Relaxed structures: Bi(0001) on TiN(110) (rock salt structure)

The metal film is strained to fit the substrate, and the learned potential PET-MAD placed it. DFT then relaxed the substrate's upper half and the film's two nearest planes, with the rest of the film rigid.

The strained film alone (36 Bi atoms), relaxed in r2SCAN+rVV10:
36
Lattice="0 4.2251 0 -23.901 0 0 0 0 30.9838" pbc="T T F"
Bi -23.16 1.104 15.507
Bi -15.187 1.091 15.52
Bi -7.231 1.088 15.499
Bi -19.185 3.331 15.496
Bi -11.213 3.32 15.501
Bi -3.242 3.333 15.517
Bi -20.555 1.21 17.155
Bi -12.582 1.197 17.172
Bi -4.628 1.213 17.167
Bi -16.583 3.21 17.164
Bi -8.609 3.208 17.152
Bi -0.637 3.226 17.172
Bi -18.196 1.175 19.761
Bi -10.229 1.175 19.761
Bi -2.262 1.175 19.761
Bi -22.18 3.288 19.761
Bi -14.213 3.288 19.761
Bi -6.246 3.288 19.761
Bi -23.508 1.175 21.374
Bi -15.541 1.175 21.374
Bi -7.574 1.175 21.374
Bi -19.524 3.288 21.374
Bi -11.557 3.288 21.374
Bi -3.59 3.288 21.374
Bi -20.852 1.175 23.773
Bi -12.885 1.175 23.773
Bi -4.918 1.175 23.773
Bi -16.869 3.288 23.773
Bi -8.902 3.288 23.773
Bi -0.935 3.288 23.773
Bi -18.196 1.175 25.385
Bi -10.229 1.175 25.385
Bi -2.262 1.175 25.385
Bi -22.18 3.288 25.385
Bi -14.213 3.288 25.385
Bi -6.246 3.288 25.385

The substrate's slab alone (48 N and 48 Ti atoms), relaxed in r2SCAN+rVV10:
96
Lattice="0 4.2251 0 -23.901 0 0 0 0 30.9838" pbc="T T F"
N -22.407 0.001 5.5
N -19.42 0.001 5.5
N -16.432 0.001 5.5
N -13.445 0.001 5.5
N -10.457 0.001 5.5
N -7.469 0.001 5.5
N -4.482 0.001 5.5
N -1.494 0.001 5.5
Ti -22.407 2.112 5.639
Ti -19.42 2.112 5.639
Ti -16.432 2.112 5.639
Ti -13.444 2.112 5.639
Ti -10.457 2.112 5.639
Ti -7.469 2.112 5.639
Ti -4.482 2.112 5.639
Ti -1.494 2.112 5.639
Ti -20.914 0 6.859
Ti -17.927 0 6.859
Ti -14.939 0 6.859
Ti -11.951 0 6.859
Ti -8.964 0 6.859
Ti -5.976 0 6.859
Ti -2.988 0 6.859
Ti -0.001 0 6.859
N -20.913 2.112 6.949
N -17.926 2.112 6.949
N -14.938 2.112 6.949
N -11.951 2.112 6.949
N -8.963 2.112 6.949
N -5.975 2.112 6.949
N -2.988 2.112 6.949
N 0 2.112 6.949
N -22.407 0 8.447
N -19.42 0 8.447
N -16.432 0 8.447
N -13.444 0 8.447
N -10.457 0 8.447
N -7.469 0 8.447
N -4.481 0 8.447
N -1.494 0 8.447
Ti -22.407 2.113 8.447
Ti -19.42 2.113 8.447
Ti -16.432 2.113 8.447
Ti -13.444 2.113 8.447
Ti -10.457 2.113 8.447
Ti -7.469 2.113 8.447
Ti -4.481 2.113 8.447
Ti -1.494 2.113 8.447
N -20.913 2.113 9.942
N -17.926 2.113 9.942
N -14.938 2.113 9.942
N -11.951 2.113 9.942
N -8.963 2.113 9.942
N -5.975 2.113 9.942
N -2.988 2.113 9.942
N 0 2.113 9.942
Ti -20.913 0 9.97
Ti -17.926 0 9.97
Ti -14.938 0 9.97
Ti -11.95 0 9.97
Ti -8.963 0 9.97
Ti -5.975 0 9.97
Ti -2.987 0 9.97
Ti 0 0 9.97
N -22.407 0 11.458
N -19.42 0 11.458
N -16.432 0 11.458
N -13.445 0 11.458
N -10.457 0 11.458
N -7.469 0 11.458
N -4.482 0 11.458
N -1.494 0 11.458
Ti -22.407 2.112 11.538
Ti -19.42 2.112 11.538
Ti -16.432 2.112 11.538
Ti -13.445 2.112 11.538
Ti -10.457 2.112 11.538
Ti -7.469 2.112 11.538
Ti -4.482 2.112 11.538
Ti -1.494 2.112 11.538
Ti -20.914 0 12.767
Ti -17.926 0 12.767
Ti -14.938 0 12.767
Ti -11.951 0 12.767
Ti -8.963 0 12.767
Ti -5.976 0 12.767
Ti -2.988 0 12.767
Ti 0 0 12.767
N -20.913 2.113 12.897
N -17.926 2.113 12.897
N -14.938 2.113 12.897
N -11.951 2.113 12.897
N -8.963 2.113 12.897
N -5.975 2.113 12.897
N -2.988 2.113 12.897
N 0 2.113 12.897

The strained film alone (36 Bi atoms), relaxed in r2SCAN+rVV10:
36
Lattice="0 4.2251 0 -23.901 0 0 0 0 30.9838" pbc="T T F"
Bi -22.803 1.331 14.759
Bi -14.836 1.331 14.759
Bi -6.869 1.331 14.759
Bi -18.819 3.443 14.759
Bi -10.852 3.443 14.759
Bi -2.885 3.443 14.759
Bi -20.207 1.331 16.418
Bi -12.24 1.331 16.418
Bi -4.273 1.331 16.418
Bi -16.223 3.444 16.418
Bi -8.256 3.444 16.418
Bi -0.289 3.444 16.418
Bi -17.832 1.324 19.049
Bi -9.865 1.324 19.049
Bi -1.898 1.324 19.049
Bi -21.816 3.436 19.049
Bi -13.849 3.436 19.049
Bi -5.882 3.436 19.049
Bi -23.144 1.324 20.662
Bi -15.177 1.324 20.662
Bi -7.21 1.324 20.662
Bi -19.16 3.436 20.662
Bi -11.193 3.436 20.662
Bi -3.226 3.436 20.662
Bi -20.488 1.324 23.06
Bi -12.521 1.324 23.06
Bi -4.554 1.324 23.06
Bi -16.504 3.436 23.06
Bi -8.537 3.436 23.06
Bi -0.57 3.436 23.06
Bi -17.832 1.324 24.673
Bi -9.865 1.324 24.673
Bi -1.898 1.324 24.673
Bi -21.816 3.436 24.673
Bi -13.849 3.436 24.673
Bi -5.882 3.436 24.673
